Relaxed crystal structures

CaAl2Si2 (I4/mmm), relaxed in r2SCAN:
{"group": "I4/mmm", "cell": {"a": 4.112, "c": 11.196}, "sites": [["Ca", "2a", 0, 0, 0], ["Al", "4d", 0, 0.5, 0.25], ["Si", "4e", 0, 0, 0.3824]]}

CaAl2Ge2 (I4/mmm), relaxed in r2SCAN:
{"group": "I4/mmm", "cell": {"a": 4.037, "c": 12.815}, "sites": [["Ca", "2a", 0, 0, 0], ["Al", "4d", 0, 0.5, 0.25], ["Ge", "4e", 0, 0, 0.3744]]}
